Relaxed surfaces of ScHf4N4 (I4/m)

Miller indices refer to the conventional cell with roughly a = 7.1 Å, c = 4.5 Å. A slab's termination, or an adsorbate's site, needn't be the most stable one. Unless it was free, the lattice is the bulk crystal's, which may come from another functional.

A (001) slab with Hf4N2Sc beyond the crystal's formula (Hf40N38Sc10), relaxed in r2SCAN:
88
Lattice="7.1838 0 0 0 14.3677 0 0 0 23.9952" pbc="T T F"
N 4.985 0.73 7.431
N 0.734 2.207 7.421
N 6.45 5 7.427
N 4.984 7.923 7.386
N 0.718 9.378 7.422
N 6.44 12.174 7.438
N 2.189 13.629 7.435
Sc 7.094 7.233 7.488
Sc 7.178 0.003 7.554
Hf 2.797 1.325 7.599
Hf 5.834 2.779 7.605
Hf 1.325 4.322 7.568
Hf 4.416 5.818 7.578
Hf 2.819 8.622 7.596
Hf 5.834 9.989 7.603
Hf 1.329 11.58 7.607
Hf 4.394 13.033 7.599
Hf 0.772 2.221 9.744
Sc 3.586 3.614 9.731
Hf 6.417 5 9.732
Hf 2.219 6.404 9.745
Hf 4.963 7.947 9.731
Hf 0.766 9.365 9.732
Hf 4.974 0.765 9.751
N 2.878 1.423 9.76
N 5.766 2.882 9.766
N 1.409 4.315 9.752
N 4.329 5.754 9.763
N 2.866 8.615 9.769
N 5.762 10.063 9.77
Sc 3.583 10.764 9.763
N 1.408 11.488 9.771
Hf 6.408 12.155 9.754
N 4.302 12.936 9.761
Hf 2.208 13.599 9.75
Sc 0 0 11.998
N 5.02 0.731 11.996
Hf 2.803 1.351 11.995
N 0.725 2.173 12.001
Hf 5.831 2.815 11.994
Hf 1.36 4.388 11.989
N 6.464 5.009 11.997
Hf 4.383 5.831 11.988
N 2.179 6.462 11.993
Sc 0 7.184 11.998
N 5.005 7.906 12.002
Hf 2.801 8.537 12.008
N 0.72 9.359 11.998
Hf 5.824 9.979 12.006
Hf 1.353 11.553 12.002
N 6.459 12.194 11.994
Hf 4.381 13.017 12.001
N 2.164 13.637 11.999
Hf 4.976 0.768 14.245
N 2.882 1.431 14.234
Hf 0.775 2.213 14.241
N 5.776 2.879 14.224
Sc 3.601 3.604 14.232
N 1.422 4.304 14.225
N 4.318 5.752 14.226
N 2.855 8.614 14.232
N 5.775 10.052 14.243
N 1.418 11.486 14.229
N 4.306 12.944 14.235
Hf 2.21 13.603 14.244
Hf 6.418 5.003 14.263
Hf 2.221 6.421 14.265
Hf 4.965 7.963 14.251
Hf 0.767 9.368 14.263
Sc 3.598 10.754 14.264
Hf 6.412 12.147 14.251
Hf 2.79 1.335 16.396
Hf 5.855 2.787 16.388
Hf 1.349 4.379 16.392
Hf 4.365 5.746 16.4
Hf 2.768 8.549 16.417
Hf 5.859 10.046 16.428
Hf 1.35 11.588 16.39
Hf 4.387 13.043 16.396
Sc 0.005 14.364 16.441
Sc 0.09 7.135 16.507
N 4.995 0.739 16.56
N 0.743 2.194 16.557
N 6.466 4.99 16.574
N 2.199 6.445 16.61
N 0.733 9.368 16.568
N 6.449 12.161 16.575
N 2.199 13.637 16.564

A (001) slab with Hf4Sc beyond the crystal's formula (Hf40N36Sc10), relaxed in r2SCAN:
86
Lattice="7.1838 0 0 0 14.3677 0 0 0 23.9952" pbc="T T F"
N 4.986 0.733 7.435
N 0.739 2.189 7.422
N 6.481 4.979 7.406
Sc 0 7.184 7.424
N 0.703 9.388 7.406
N 6.445 12.179 7.422
N 2.198 13.634 7.435
Sc 0 0 7.553
Hf 2.801 1.327 7.599
Hf 5.846 2.783 7.61
Hf 1.344 4.296 7.568
Hf 4.386 5.744 7.58
Hf 2.798 8.623 7.58
Hf 5.84 10.072 7.568
Hf 1.338 11.585 7.61
Hf 4.383 13.041 7.599
Hf 0.781 2.221 9.743
Sc 3.59 3.622 9.724
Hf 6.417 5.014 9.707
Hf 2.235 6.413 9.705
Hf 4.949 7.955 9.705
Hf 0.767 9.354 9.707
Sc 3.594 10.746 9.724
Hf 6.403 12.147 9.743
Hf 4.972 0.772 9.75
N 2.882 1.424 9.766
N 5.775 2.883 9.777
N 1.409 4.316 9.768
N 4.343 5.744 9.782
N 2.84 8.624 9.782
N 5.775 10.051 9.768
N 1.408 11.485 9.777
N 4.302 12.944 9.766
Hf 2.212 13.596 9.75
Sc 0 0 11.998
N 5.021 0.733 11.998
Hf 2.805 1.355 11.998
N 0.721 2.173 11.998
Hf 5.838 2.828 11.998
Hf 1.369 4.388 11.998
N 6.477 5.014 11.998
Hf 4.386 5.835 11.998
N 2.173 6.465 11.998
Sc 0 7.184 11.998
N 5.011 7.903 11.998
Hf 2.798 8.533 11.998
N 0.707 9.353 11.998
Hf 5.815 9.98 11.998
Hf 1.346 11.539 11.998
N 6.463 12.195 11.998
Hf 4.379 13.013 11.998
N 2.163 13.635 11.998
Hf 4.972 0.772 14.245
N 2.882 1.424 14.229
N 5.775 2.883 14.218
N 1.409 4.316 14.227
N 4.343 5.744 14.213
N 2.84 8.624 14.213
N 5.775 10.051 14.227
N 1.408 11.485 14.218
N 4.302 12.944 14.229
Hf 2.212 13.596 14.245
Hf 0.781 2.221 14.252
Sc 3.59 3.622 14.272
Hf 6.417 5.014 14.288
Hf 2.235 6.413 14.291
Hf 4.949 7.955 14.291
Hf 0.767 9.354 14.288
Sc 3.594 10.746 14.272
Hf 6.403 12.147 14.252
Sc 0 0 16.442
Hf 2.801 1.327 16.396
Hf 5.846 2.783 16.385
Hf 1.344 4.296 16.427
Hf 4.386 5.744 16.415
Hf 2.798 8.623 16.415
Hf 5.84 10.072 16.427
Hf 1.338 11.585 16.385
Hf 4.383 13.041 16.396
N 4.986 0.733 16.56
N 0.739 2.189 16.573
N 6.481 4.979 16.59
Sc 0 7.184 16.571
N 0.703 9.388 16.59
N 6.445 12.179 16.573
N 2.198 13.634 16.56
